Relaxed point defects in BaTa2O6 (P-31m)

Each is one defect in a periodic cell, named by the atoms that it adds and removes. Nearby atoms may have rearranged, and its site needn't be the most stable one. Unless it was free, the lattice is the bulk crystal's, which may come from another functional.

Ba in place of one O atom (Ba9O47Ta16, charge +2), loosely relaxed in r2SCAN:
72
Lattice="-5.3513 -9.2688 0 -10.7027 0 0 0 0 -11.3571" pbc="T T T"
Ba -7.946 -4.986 -11.353
Ba -10.194 -9.084 -11.331
Ba -2.693 -4.597 -11.331
Ba -8.207 -0.916 -11.103
O -8.194 -9.247 -9.731
O -11.981 -7.427 -9.696
O -6.531 -7.127 -9.679
O -9.217 -6.688 -9.746
O -3.874 -6.481 -9.671
O -11.242 -4.673 -9.612
O -3.551 -2.697 -9.648
O -5.986 -4.421 -9.53
O -8.821 -3.07 -9.455
O -11.385 -1.775 -9.513
O -6.228 -1.482 -9.524
Ta -10.746 -6.31 -8.629
Ta -2.473 -1.545 -8.565
Ta -5.444 -5.951 -8.459
Ta -7.982 -7.706 -8.419
Ta -13.558 -7.49 -8.411
Ta -10.591 -3.229 -8.371
Ta -5.26 -2.879 -8.43
O -8.269 -0.101 -8.414
Ta -7.791 -1.997 -8.211
O -9.696 -7.609 -7.493
O -4.583 -4.534 -7.453
O -7.28 -9.186 -7.417
O -7.079 -6.295 -7.389
O -10.17 -4.89 -7.372
O -12.213 -2.843 -7.373
O -4.058 -1.602 -7.417
O -4.445 -7.305 -7.306
O -12.322 -6.618 -7.289
O -9.452 -2.289 -7.085
O -6.532 -2.517 -6.858
Ba -10.654 -0.154 -5.702
Ba -5.364 -0.039 -5.678
Ba -13.323 -4.597 -5.624
Ba -8.107 -4.53 -5.6
O -13.748 -9.164 -4.151
O -11.705 -7.259 -4.02
O -9.07 -6.43 -4.003
O -9.201 -2.618 -4.041
O -6.396 -1.975 -3.978
O -3.376 -0.052 -3.97
O -6.421 -7.565 -3.948
O -3.745 -6.438 -3.931
O -11.201 -4.468 -3.94
O -1.199 -1.786 -3.915
O -6.065 -4.759 -3.795
O -3.855 -2.946 -3.829
Ta -7.995 -1.469 -3.097
Ta -8.105 -7.755 -2.939
Ta -13.278 -7.639 -2.871
Ta -10.676 -6.017 -2.868
Ta -5.36 -6.309 -2.821
Ta -2.837 -1.624 -2.844
Ta -10.734 -2.925 -2.738
Ta -5.482 -3.218 -2.641
O -12.601 -9.228 -1.902
O -12.294 -6.352 -1.761
O -9.653 -1.562 -1.812
O -14.902 -7.562 -1.717
O -9.589 -7.194 -1.707
O -10.108 -4.46 -1.699
O -7.141 -2.747 -1.687
O -2.555 -0.034 -1.662
O -6.9 -6.795 -1.641
O -4.95 -4.78 -1.57
O -1.647 -2.69 -1.637
O -4.393 -1.99 -1.59
Ba -6.047 -8.955 -0.069

Ba in place of one O atom (Ba9O47Ta16, charge +4), loosely relaxed in r2SCAN:
72
Lattice="-5.3513 -9.2688 0 -10.7027 0 0 0 0 -11.3571" pbc="T T T"
Ba -8.325 -0.005 -11.093
O -8.305 -9.268 -9.669
O -9.013 -6.608 -9.743
O -11.213 -4.674 -9.691
O -5.849 -4.59 -9.694
O -3.662 -2.653 -9.741
O -6.305 -7.421 -9.603
O -14.38 -6.669 -9.598
O -9.023 -2.604 -9.597
O -11.646 -1.832 -9.595
O -11.829 -7.539 -9.524
O -6.476 -1.726 -9.517
Ta -10.553 -6.245 -8.663
Ta -5.201 -3.019 -8.657
Ta -7.913 -7.731 -8.45
Ta -5.329 -6.09 -8.521
Ta -10.68 -3.177 -8.523
Ta -2.559 -1.535 -8.448
Ta -13.314 -7.407 -8.167
Ta -7.967 -1.86 -8.162
O -13.151 -9.267 -7.731
O -9.905 -4.744 -7.58
O -4.571 -4.524 -7.566
O -9.591 -7.509 -7.458
O -4.234 -1.762 -7.451
O -7.364 -9.267 -7.351
O -6.922 -6.365 -7.423
O -12.275 -2.909 -7.427
O -12.144 -6.303 -7.265
O -6.792 -2.955 -7.256
O -4.24 -7.161 -7.177
O -9.596 -2.104 -7.175
Ba -5.367 -0.003 -5.662
Ba -16.03 -9.265 -5.591
Ba -8.072 -4.665 -5.563
Ba -2.726 -4.607 -5.563
O -8.395 -0.001 -4.139
O -11.75 -7.246 -4.041
O -3.827 -6.553 -3.957
O -9.18 -2.717 -3.957
O -6.398 -2.021 -4.041
O -3.366 0.001 -4.004
O -6.507 -7.526 -3.902
O -9.182 -6.393 -3.937
O -3.83 -2.866 -3.945
O -1.149 -1.732 -3.894
O -5.982 -4.824 -3.83
O -11.344 -4.444 -3.821
Ta -13.314 -7.708 -3.003
Ta -7.963 -1.563 -3.003
Ta -8.186 -7.692 -2.908
Ta -2.832 -1.576 -2.907
Ta -10.783 -6.005 -2.761
Ta -5.428 -3.265 -2.768
Ta -5.38 -6.366 -2.703
Ta -10.73 -2.905 -2.698
O -7.208 -0.002 -1.913
O -14.924 -7.675 -1.711
O -12.395 -6.448 -1.738
O -7.041 -2.826 -1.743
O -9.566 -1.601 -1.704
O -2.726 -0.001 -1.666
O -9.674 -7.176 -1.636
O -6.964 -6.767 -1.586
O -4.889 -4.814 -1.604
O -10.234 -4.459 -1.602
O -1.612 -2.508 -1.585
O -4.316 -2.104 -1.635
Ba -6.197 -9.263 -0.15
Ba -8.005 -4.752 -0.073
Ba -2.666 -4.518 -0.073
Ba -4.854 -0.005 -0.08

Ba in place of one O atom (Ba9O47Ta16, charge -2), loosely relaxed in r2SCAN:
72
Lattice="-5.3513 -9.2688 0 -10.7027 0 0 0 0 -11.3571" pbc="T T T"
Ba -2.693 -4.631 -11.349
Ba -8.098 -0.794 -11.209
O -9.243 -6.788 -9.762
O -11.998 -7.53 -9.71
O -6.579 -7.138 -9.685
O -11.216 -4.726 -9.704
O -11.567 -1.917 -9.665
O -2.858 -0.049 -9.706
O -3.881 -6.534 -9.615
O -8.889 -2.792 -9.581
O -3.648 -2.801 -9.599
O -6.239 -1.462 -9.61
O -6.071 -4.442 -9.497
Ta -10.805 -6.336 -8.629
Ta -5.416 -6.007 -8.465
Ta -10.529 -3.192 -8.541
Ta -2.547 -1.647 -8.547
Ta -13.55 -7.757 -8.377
Ta -8.006 -7.756 -8.407
Ta -5.453 -2.861 -8.428
Ta -7.862 -1.584 -8.215
O -9.702 -7.6 -7.474
O -10.025 -4.839 -7.543
O -4.454 -7.446 -7.35
O -12.304 -6.53 -7.376
O -7.048 -6.401 -7.354
O -4.72 -4.584 -7.39
O -12.187 -2.889 -7.432
O -4.145 -1.694 -7.407
O -1.975 -0.001 -7.407
O -12.835 -9.195 -7.235
O -9.517 -2.193 -7.195
O -6.661 -2.553 -6.876
Ba -10.615 -0.192 -5.691
Ba -13.369 -4.627 -5.64
Ba -8.116 -4.423 -5.619
Ba -5.458 -0.091 -5.613
O -13.64 -9.154 -4.405
O -9.249 -2.554 -4.061
O -11.653 -7.29 -4.023
O -9.023 -6.389 -3.991
O -11.232 -4.489 -3.977
O -1.239 -1.792 -3.959
O -3.35 -0.019 -3.951
O -6.381 -7.566 -3.931
O -3.75 -6.401 -3.929
O -6.406 -1.916 -3.908
O -6.098 -4.745 -3.781
O -3.868 -2.92 -3.849
Ta -8.074 -7.711 -2.956
Ta -8.057 -1.257 -2.978
Ta -13.308 -7.85 -2.911
Ta -5.289 -6.278 -2.807
Ta -10.752 -6.048 -2.845
Ta -10.706 -2.922 -2.837
Ta -2.856 -1.627 -2.829
Ta -5.577 -3.167 -2.655
O -12.175 -9.203 -1.923
O -12.298 -6.343 -1.762
O -9.731 -1.491 -1.823
O -14.898 -7.61 -1.723
O -9.553 -7.131 -1.694
O -10.12 -4.42 -1.729
O -1.66 -2.69 -1.672
O -6.874 -6.776 -1.623
O -4.905 -4.764 -1.582
O -7.179 -2.835 -1.644
O -4.405 -1.99 -1.588
O -2.546 -0.018 -1.647
Ba -10.151 -9.03 -0.026
Ba -6.009 -9.004 -0.038
Ba -8.032 -4.984 -0.006

Ba in place of one O atom (Ba9O47Ta16, charge -4), loosely relaxed in r2SCAN:
72
Lattice="-5.3513 -9.2688 0 -10.7027 0 0 0 0 -11.3571" pbc="T T T"
Ba -8.142 -4.761 -11.317
Ba -2.604 -4.322 -11.284
Ba -0.673 -0.228 -11.31
Ba -13.458 -8.649 -11.213
O -6.512 -1.388 -9.851
O -3.857 -2.541 -9.776
O -8.178 -9.261 -9.699
O -11.673 -7.68 -9.739
O -11.863 -2.158 -9.667
O -6.284 -7.335 -9.629
O -9.017 -6.564 -9.593
O -14.319 -6.454 -9.607
O -6.051 -4.515 -9.65
O -9.179 -2.837 -9.615
O -11.373 -4.843 -9.497
Ta -5.659 -2.847 -8.677
Ta -7.91 -7.681 -8.468
Ta -5.225 -6.026 -8.498
Ta -8.059 -1.617 -8.505
Ta -2.7 -1.602 -8.459
Ta -10.823 -6.427 -8.445
Ta -10.708 -3.25 -8.38
Ta -13.239 -7.663 -8.277
O -4.73 -4.423 -7.559
O -4.376 -1.639 -7.523
O -9.587 -7.655 -7.414
O -6.892 -6.396 -7.379
O -10.019 -4.75 -7.391
O -1.721 -2.926 -7.358
O -1.993 -0.046 -7.395
O -9.749 -1.98 -7.283
O -7.479 -0.008 -7.34
O -4.217 -7.08 -7.195
O -6.873 -2.566 -7.116
O -12.149 -6.534 -6.954
Ba -15.88 -9.171 -5.79
Ba -2.895 -4.795 -5.662
Ba -7.971 -4.461 -5.671
Ba -5.54 -0.106 -5.644
O -8.303 -0.134 -4.303
O -8.718 -9.213 -3.974
O -6.515 -7.505 -3.98
O -14.504 -6.707 -4.01
O -5.819 -4.78 -3.99
O -3.702 -2.815 -3.999
O -6.366 -2.065 -4
O -11.707 -7.4 -3.916
O -9.163 -6.283 -3.888
O -9.137 -2.832 -3.892
O -1.038 -1.678 -3.916
O -11.459 -4.51 -3.793
Ta -2.734 -1.512 -2.954
Ta -13.369 -8.031 -2.883
Ta -8.167 -7.601 -2.898
Ta -5.302 -6.351 -2.852
Ta -5.391 -3.227 -2.802
Ta -10.671 -2.988 -2.772
Ta -7.956 -1.445 -2.819
Ta -10.917 -6.111 -2.728
O -6.676 -0.133 -1.991
O -15.089 -7.755 -1.785
O -7.848 -9.2 -1.684
O -12.486 -6.454 -1.665
O -6.984 -6.539 -1.723
O -4.705 -4.838 -1.744
O -6.948 -2.983 -1.716
O -4.215 -2.079 -1.7
O -9.696 -7.215 -1.631
O -10.306 -4.501 -1.575
O -1.557 -2.481 -1.618
O -9.547 -1.707 -1.64
Ba -4.753 -0.126 -0.016

Ba in place of one O atom (Ba9O47Ta16, charge +3, atomic moments summing to 0.8 μB), loosely relaxed in r2SCAN:
72
Lattice="-5.3513 -9.2688 0 -10.7027 0 0 0 0 -11.3571" pbc="T T T"
Ba -8.206 -0.943 -11.129
O -8.198 -9.239 -9.732
O -11.971 -7.477 -9.676
O -6.513 -7.119 -9.688
O -9.209 -6.674 -9.749
O -3.859 -6.443 -9.656
O -11.272 -4.693 -9.611
O -3.544 -2.681 -9.63
O -5.966 -4.394 -9.529
O -11.391 -1.775 -9.516
O -6.295 -1.615 -9.463
O -8.844 -3.05 -9.438
Ta -10.744 -6.331 -8.625
Ta -5.453 -5.948 -8.472
Ta -2.422 -1.498 -8.539
Ta -7.983 -7.687 -8.443
Ta -13.558 -7.481 -8.411
Ta -10.624 -3.268 -8.394
Ta -5.142 -2.882 -8.449
O -8.308 -0.103 -8.378
Ta -7.878 -1.982 -8.147
O -9.687 -7.617 -7.498
O -4.568 -4.502 -7.461
O -7.263 -9.171 -7.424
O -7.076 -6.282 -7.403
O -10.158 -4.897 -7.387
O -12.221 -2.851 -7.38
O -4.038 -1.61 -7.403
O -4.438 -7.26 -7.304
O -12.321 -6.614 -7.29
O -9.493 -2.276 -7.078
O -6.539 -2.58 -6.954
Ba -10.663 -0.11 -5.65
Ba -13.313 -4.612 -5.59
Ba -8.115 -4.566 -5.565
Ba -5.364 -0.007 -5.643
O -13.728 -9.161 -4.165
O -9.205 -2.611 -4.055
O -11.705 -7.247 -4.014
O -9.082 -6.443 -3.996
O -6.399 -1.991 -4.007
O -3.368 -0.051 -3.97
O -6.429 -7.556 -3.944
O -3.748 -6.449 -3.93
O -11.189 -4.468 -3.938
O -1.204 -1.791 -3.921
O -6.061 -4.766 -3.799
O -3.855 -2.947 -3.829
Ta -7.99 -1.47 -3.115
Ta -8.108 -7.755 -2.931
Ta -13.274 -7.642 -2.869
Ta -10.677 -6.011 -2.852
Ta -5.357 -6.312 -2.815
Ta -2.839 -1.625 -2.844
Ta -5.483 -3.222 -2.654
Ta -10.733 -2.918 -2.743
O -12.595 -9.235 -1.908
O -12.292 -6.358 -1.751
O -9.649 -1.551 -1.824
O -14.896 -7.562 -1.712
O -9.58 -7.179 -1.688
O -10.112 -4.449 -1.69
O -7.139 -2.741 -1.699
O -2.574 -0.034 -1.654
O -6.894 -6.805 -1.633
O -4.961 -4.779 -1.569
O -1.64 -2.675 -1.634
O -4.395 -1.998 -1.589
Ba -6.038 -8.957 -0.105
Ba -10.196 -9.085 -0.015
Ba -7.938 -4.979 -0.03
Ba -2.702 -4.593 -0.018

Ba in place of one O atom (Ba9O47Ta16, charge +1, atomic moments summing to 0.8 μB), loosely relaxed in r2SCAN:
72
Lattice="-5.3513 -9.2688 0 -10.7027 0 0 0 0 -11.3571" pbc="T T T"
Ba -8.184 -1.033 -11.141
O -8.202 -9.26 -9.721
O -11.962 -7.428 -9.698
O -6.512 -7.152 -9.674
O -9.205 -6.68 -9.727
O -3.855 -6.44 -9.673
O -11.241 -4.688 -9.599
O -3.555 -2.721 -9.622
O -5.974 -4.428 -9.531
O -11.391 -1.801 -9.515
O -6.218 -1.484 -9.487
O -8.812 -3.106 -9.428
Ta -10.741 -6.323 -8.605
Ta -2.481 -1.553 -8.551
Ta -13.559 -7.505 -8.45
Ta -5.446 -5.952 -8.457
O -8.313 -0.113 -8.512
Ta -7.972 -7.717 -8.418
Ta -10.597 -3.24 -8.371
Ta -5.263 -2.889 -8.401
Ta -7.796 -1.996 -8.198
O -9.687 -7.622 -7.486
O -7.259 -9.192 -7.417
O -7.086 -6.287 -7.394
O -4.613 -4.543 -7.414
O -12.213 -2.848 -7.362
O -4.052 -1.608 -7.398
O -4.444 -7.327 -7.335
O -12.33 -6.659 -7.292
O -10.2 -4.897 -7.344
O -9.461 -2.289 -7.083
O -6.538 -2.481 -6.835
Ba -10.638 -0.158 -5.678
Ba -13.309 -4.609 -5.592
Ba -8.143 -4.51 -5.551
Ba -5.411 -0.023 -5.641
O -13.572 -9.149 -4.395
O -6.436 -7.552 -3.966
O -11.661 -7.276 -3.999
O -9.077 -6.41 -3.976
O -9.21 -2.573 -4.029
O -3.389 -0.039 -3.958
O -3.747 -6.418 -3.942
O -11.19 -4.462 -3.935
O -6.351 -1.9 -3.921
O -1.224 -1.786 -3.929
O -6.085 -4.745 -3.801
O -3.852 -2.955 -3.815
Ta -8 -1.348 -3.072
Ta -13.298 -7.759 -2.93
Ta -8.112 -7.732 -2.946
Ta -5.334 -6.306 -2.84
Ta -10.728 -6.013 -2.813
Ta -10.716 -2.897 -2.768
Ta -2.855 -1.622 -2.832
Ta -5.524 -3.208 -2.643
O -12.463 -9.223 -1.825
O -14.934 -7.638 -1.787
O -12.339 -6.348 -1.786
O -9.695 -1.468 -1.838
O -9.574 -7.14 -1.669
O -10.142 -4.413 -1.668
O -7.177 -2.8 -1.688
O -2.591 -0.018 -1.651
O -6.886 -6.809 -1.644
O -4.946 -4.796 -1.58
O -1.638 -2.641 -1.63
O -4.401 -2.009 -1.571
Ba -6.037 -8.98 -0.11
Ba -10.203 -9.064 0.001
Ba -7.945 -5.023 -0.033
Ba -2.678 -4.574 -0.024

Ba in place of one O atom (Ba9O47Ta16, charge -1, atomic moments summing to 0.8 μB), loosely relaxed in r2SCAN:
72
Lattice="-5.3513 -9.2688 0 -10.7027 0 0 0 0 -11.3571" pbc="T T T"
Ba -10.183 -9.02 -11.342
Ba -8.023 -5.012 -11.311
Ba -2.702 -4.658 -11.303
Ba -8.126 -0.921 -11.196
O -9.283 -6.789 -9.754
O -12.016 -7.522 -9.698
O -6.619 -7.097 -9.709
O -3.914 -6.603 -9.653
O -11.238 -4.716 -9.669
O -11.534 -1.894 -9.656
O -2.86 -0.032 -9.721
O -3.633 -2.787 -9.611
O -6.241 -1.471 -9.601
O -6.042 -4.439 -9.512
O -8.862 -2.848 -9.538
Ta -10.828 -6.324 -8.584
Ta -2.534 -1.631 -8.559
Ta -5.41 -6.018 -8.472
Ta -10.525 -3.185 -8.527
Ta -13.556 -7.785 -8.4
Ta -8.023 -7.74 -8.422
Ta -5.433 -2.866 -8.431
Ta -7.848 -1.591 -8.18
O -9.699 -7.576 -7.452
O -10.061 -4.836 -7.502
O -7.341 -9.251 -7.419
O -4.449 -7.437 -7.354
O -12.325 -6.552 -7.355
O -7.04 -6.402 -7.365
O -4.694 -4.594 -7.416
O -12.179 -2.85 -7.421
O -4.125 -1.699 -7.412
O -12.828 -9.2 -7.213
O -9.505 -2.197 -7.171
O -6.628 -2.569 -6.866
Ba -2.654 -4.59 -5.685
Ba -8.095 -4.462 -5.666
Ba -10.645 -0.184 -5.73
Ba -5.402 -0.088 -5.655
O -13.701 -9.14 -4.323
O -11.652 -7.292 -4.018
O -9.026 -6.382 -3.98
O -11.227 -4.478 -3.97
O -9.213 -2.614 -4.042
O -6.385 -7.551 -3.94
O -3.71 -6.369 -3.921
O -6.403 -1.916 -3.94
O -1.225 -1.782 -3.939
O -3.339 -0.013 -3.943
O -6.058 -4.743 -3.819
O -3.863 -2.902 -3.847
Ta -8.036 -1.349 -3.05
Ta -13.284 -7.757 -2.922
Ta -8.073 -7.712 -2.937
Ta -10.713 -6.022 -2.858
Ta -5.303 -6.279 -2.83
Ta -10.728 -2.918 -2.808
Ta -2.848 -1.61 -2.816
Ta -5.533 -3.188 -2.667
O -12.357 -9.212 -1.912
O -9.721 -1.479 -1.863
O -14.894 -7.611 -1.762
O -12.304 -6.337 -1.791
O -9.564 -7.143 -1.693
O -10.129 -4.427 -1.714
O -7.187 -2.843 -1.716
O -1.667 -2.704 -1.662
O -6.868 -6.756 -1.633
O -4.907 -4.759 -1.595
O -4.424 -1.962 -1.601
O -2.529 -0.009 -1.637
Ba -5.993 -8.958 -0.008

Ba in place of one O atom (Ba9O47Ta16, charge -3, atomic moments summing to 0.8 μB), loosely relaxed in r2SCAN:
72
Lattice="-5.3513 -9.2688 0 -10.7027 0 0 0 0 -11.3571" pbc="T T T"
Ba -8.081 -0.809 -11.324
O -11.999 -7.478 -9.706
O -6.59 -7.137 -9.67
O -9.249 -6.773 -9.739
O -11.218 -4.707 -9.689
O -11.571 -1.895 -9.664
O -2.877 -0.041 -9.694
O -3.897 -6.54 -9.623
O -8.888 -2.79 -9.602
O -3.643 -2.806 -9.607
O -6.197 -1.407 -9.618
O -6.073 -4.446 -9.502
Ta -10.802 -6.31 -8.592
Ta -10.532 -3.162 -8.551
Ta -5.413 -6.012 -8.45
Ta -5.468 -2.859 -8.458
Ta -2.565 -1.643 -8.545
Ta -13.538 -7.759 -8.398
Ta -8.013 -7.751 -8.394
Ta -7.856 -1.57 -8.278
O -10.017 -4.807 -7.531
O -7.332 -9.264 -7.4
O -9.706 -7.587 -7.449
O -4.451 -7.449 -7.359
O -12.305 -6.52 -7.361
O -4.723 -4.584 -7.389
O -12.191 -2.88 -7.433
O -4.153 -1.695 -7.409
O -7.049 -6.395 -7.34
O -12.831 -9.187 -7.248
O -9.527 -2.136 -7.234
O -6.679 -2.535 -6.909
Ba -10.616 -0.208 -5.674
Ba -13.374 -4.633 -5.622
Ba -8.1 -4.389 -5.603
Ba -5.485 -0.121 -5.58
O -13.722 -9.132 -4.34
O -9.304 -2.542 -4.118
O -11.645 -7.302 -4.034
O -8.995 -6.404 -4.012
O -11.251 -4.523 -3.989
O -1.255 -1.79 -3.958
O -3.347 -0.021 -3.954
O -6.349 -7.579 -3.916
O -3.724 -6.397 -3.897
O -3.888 -2.919 -3.866
O -6.42 -1.936 -3.898
O -6.096 -4.761 -3.768
Ta -8.053 -7.724 -2.963
Ta -13.274 -7.878 -2.853
Ta -10.737 -6.06 -2.876
Ta -8.1 -1.273 -2.94
Ta -5.256 -6.279 -2.782
Ta -10.7 -2.921 -2.844
Ta -2.87 -1.652 -2.825
Ta -5.604 -3.161 -2.658
O -12.029 -9.179 -1.979
O -10.084 -4.431 -1.765
O -9.835 -1.541 -1.755
O -14.859 -7.572 -1.659
O -9.506 -7.114 -1.702
O -12.244 -6.349 -1.739
O -1.716 -2.776 -1.714
O -2.534 -0.04 -1.651
O -6.849 -6.799 -1.612
O -4.894 -4.761 -1.572
O -7.207 -2.881 -1.632
O -4.419 -2.003 -1.583
Ba -10.161 -9.003 -0.049
Ba -6.003 -8.993 -0.034
Ba -8.041 -5.006 -0.029
Ba -2.695 -4.668 0

Ba in place of one O atom (Ba9O47Ta16, charge -5, atomic moments summing to 0.8 μB), loosely relaxed in r2SCAN:
72
Lattice="-5.3513 -9.2688 0 -10.7027 0 0 0 0 -11.3571" pbc="T T T"
Ba -13.423 -8.612 -11.27
Ba -8.165 -4.748 -11.328
Ba -2.58 -4.309 -11.303
Ba -0.655 -0.246 -11.323
O -3.857 -2.558 -9.77
O -6.494 -1.379 -9.828
O -11.661 -7.692 -9.733
O -11.865 -2.17 -9.676
O -2.825 0 -9.709
O -6.282 -7.337 -9.638
O -9.011 -6.57 -9.602
O -14.307 -6.426 -9.6
O -6.069 -4.511 -9.64
O -9.178 -2.814 -9.612
O -11.357 -4.843 -9.5
Ta -5.669 -2.842 -8.663
Ta -7.911 -7.685 -8.482
Ta -5.224 -6.026 -8.506
Ta -8.066 -1.59 -8.484
Ta -2.697 -1.61 -8.468
Ta -10.825 -6.43 -8.435
Ta -10.696 -3.247 -8.382
Ta -13.234 -7.666 -8.276
O -4.749 -4.432 -7.542
O -4.365 -1.643 -7.518
O -9.586 -7.659 -7.417
O -6.895 -6.408 -7.382
O -10.004 -4.739 -7.389
O -1.718 -2.93 -7.364
O -1.998 -0.051 -7.403
O -12.83 -9.259 -7.3
O -9.76 -1.957 -7.286
O -4.232 -7.096 -7.217
O -6.858 -2.543 -7.092
O -12.156 -6.505 -6.948
Ba -15.9 -9.135 -5.784
Ba -2.907 -4.784 -5.656
Ba -7.949 -4.46 -5.66
Ba -5.525 -0.121 -5.633
O -8.371 -0.178 -4.323
O -14.555 -6.735 -4.12
O -8.715 -9.205 -3.966
O -5.855 -4.77 -3.967
O -3.701 -2.798 -4.013
O -6.355 -2.049 -3.995
O -6.504 -7.538 -3.947
O -11.681 -7.443 -3.897
O -9.167 -6.28 -3.888
O -9.13 -2.866 -3.885
O -1.038 -1.686 -3.92
O -11.479 -4.521 -3.784
Ta -2.735 -1.501 -2.954
Ta -13.41 -8.035 -2.93
Ta -8.158 -7.572 -2.879
Ta -5.245 -6.385 -2.832
Ta -5.395 -3.242 -2.813
Ta -10.665 -2.994 -2.777
Ta -7.946 -1.427 -2.819
Ta -10.938 -6.13 -2.724
O -6.663 -0.155 -1.966
O -4.621 -4.847 -1.78
O -7.849 -9.185 -1.676
O -15.148 -7.784 -1.718
O -7.008 -6.47 -1.745
O -12.52 -6.44 -1.68
O -6.929 -3.003 -1.709
O -4.195 -2.092 -1.699
O -9.7 -7.198 -1.607
O -10.322 -4.502 -1.568
O -1.546 -2.461 -1.615
O -9.54 -1.72 -1.64
Ba -4.754 -0.139 -0.034

Ta in place of one O atom (Ba8O47Ta17, charge +1), loosely relaxed in r2SCAN:
72
Lattice="-5.3513 -9.2688 0 -10.7027 0 0 0 0 -11.3571" pbc="T T T"
Ba -8.047 -4.807 -11.326
Ba -2.705 -4.453 -11.326
Ba -0.302 0.001 -11.329
Ta -12.75 -9.267 -10.562
O -7.98 -9.261 -9.696
O -11.799 -7.711 -9.733
O -6.378 -7.135 -9.739
O -9.091 -6.732 -9.716
O -11.254 -4.883 -9.705
O -5.903 -4.381 -9.704
O -3.746 -2.513 -9.722
O -11.737 -2.119 -9.733
O -6.452 -1.556 -9.735
O -3.609 -6.242 -9.498
O -8.978 -3.014 -9.509
Ta -10.687 -6.387 -8.583
Ta -5.307 -5.973 -8.597
Ta -10.669 -3.29 -8.602
Ta -5.336 -2.88 -8.583
Ta -13.493 -7.76 -8.411
Ta -7.862 -7.697 -8.44
Ta -2.52 -1.558 -8.433
Ta -8.143 -1.519 -8.393
O -9.561 -7.635 -7.465
O -10.124 -4.866 -7.475
O -4.736 -4.394 -7.491
O -4.221 -1.618 -7.467
O -7.26 -9.263 -7.367
O -4.483 -7.334 -7.431
O -6.974 -6.289 -7.446
O -12.339 -2.97 -7.447
O -9.832 -1.946 -7.421
O -12.169 -6.747 -7.328
O -6.83 -2.55 -7.327
O -8.071 -0.003 -7.115
Ba -15.838 -9.265 -5.659
Ba -10.939 -9.256 -5.718
Ba -13.39 -4.766 -5.721
Ba -8.066 -4.521 -5.715
O -9.174 -6.447 -4.071
O -3.817 -2.831 -4.076
O -3.307 -0.007 -4.144
O -6.412 -7.401 -4.05
O -11.305 -4.652 -3.954
O -5.968 -4.614 -3.953
O -11.748 -1.864 -4.044
O -11.849 -7.491 -3.831
O -14.434 -6.47 -3.831
O -9.069 -2.789 -3.831
O -6.479 -1.753 -3.817
O -13.91 -9.266 -3.673
Ta -8.061 -7.717 -3.076
Ta -2.703 -1.565 -3.079
Ta -10.757 -6.208 -2.84
Ta -5.43 -6.14 -2.791
Ta -10.766 -3.132 -2.792
Ta -5.403 -3.063 -2.847
Ta -13.475 -7.664 -2.637
Ta -8.116 -1.597 -2.632
O -2.242 -0.007 -1.883
O -9.617 -7.408 -1.812
O -7.062 -6.504 -1.804
O -1.698 -2.778 -1.809
O -4.246 -1.891 -1.804
O -10.209 -4.654 -1.694
O -4.872 -4.623 -1.692
O -4.425 -7.399 -1.613
O -12.339 -6.46 -1.603
O -6.983 -2.809 -1.603
O -9.761 -1.88 -1.603
O -13.082 -9.264 -1.239
Ba -4.399 -0.014 -0.065

Ta in place of one O atom (Ba8O47Ta17, charge +3, atomic moments summing to 1.4 μB), loosely relaxed in r2SCAN:
72
Lattice="-5.3513 -9.2688 0 -10.7027 0 0 0 0 -11.3571" pbc="T T T"
Ta -7.379 -0.004 -10.623
O -11.882 -7.752 -9.7
O -6.408 -7.188 -9.74
O -9.126 -6.744 -9.739
O -11.266 -4.853 -9.718
O -5.924 -4.405 -9.714
O -3.76 -2.527 -9.739
O -11.729 -2.054 -9.73
O -6.515 -1.512 -9.693
O -2.679 0 -9.688
O -14.4 -6.409 -9.58
O -9.029 -2.859 -9.574
Ta -10.65 -6.351 -8.585
Ta -5.371 -5.985 -8.638
Ta -10.709 -3.28 -8.645
Ta -5.291 -2.911 -8.593
Ta -7.894 -7.719 -8.443
Ta -2.531 -1.549 -8.44
Ta -13.539 -7.675 -8.309
Ta -8.176 -1.594 -8.293
O -9.593 -7.618 -7.465
O -6.975 -6.302 -7.472
O -10.041 -4.859 -7.542
O -4.698 -4.414 -7.542
O -12.317 -2.975 -7.479
O -4.223 -1.663 -7.458
O -7.282 -9.267 -7.365
O -4.458 -7.276 -7.36
O -12.226 -6.637 -7.383
O -6.851 -2.611 -7.364
O -9.793 -2.007 -7.344
O -13.321 -9.264 -7.163
Ba -2.711 -4.677 -5.65
Ba -8.057 -4.578 -5.648
Ba -10.541 0 -5.589
Ba -5.49 -0.015 -5.648
O -8.589 -9.267 -4.147
O -9.168 -6.471 -4.078
O -3.836 -2.778 -4.084
O -6.393 -7.374 -4.043
O -11.75 -1.89 -4.041
O -11.291 -4.659 -3.948
O -5.936 -4.61 -3.944
O -11.834 -7.5 -3.842
O -14.411 -6.45 -3.83
O -9.07 -2.808 -3.832
O -6.49 -1.763 -3.829
O -8.587 0.001 -3.64
Ta -8.04 -7.705 -3.068
Ta -2.695 -1.566 -3.063
Ta -10.748 -6.212 -2.841
Ta -5.41 -6.131 -2.769
Ta -10.767 -3.14 -2.774
Ta -5.405 -3.056 -2.834
Ta -13.459 -7.646 -2.67
Ta -8.118 -1.621 -2.659
O -2.242 -0.003 -1.864
O -9.584 -7.38 -1.803
O -7.03 -6.516 -1.779
O -1.694 -2.774 -1.79
O -4.237 -1.895 -1.795
O -10.222 -4.66 -1.68
O -4.874 -4.609 -1.674
O -4.381 -7.382 -1.597
O -12.313 -6.488 -1.595
O -6.978 -2.794 -1.594
O -9.746 -1.885 -1.594
O -7.665 -0.004 -1.219
Ba -9.728 -9.265 -0.119
Ba -5.671 -9.256 -0.045
Ba -8.076 -4.789 -0.024
Ba -2.725 -4.499 -0.027
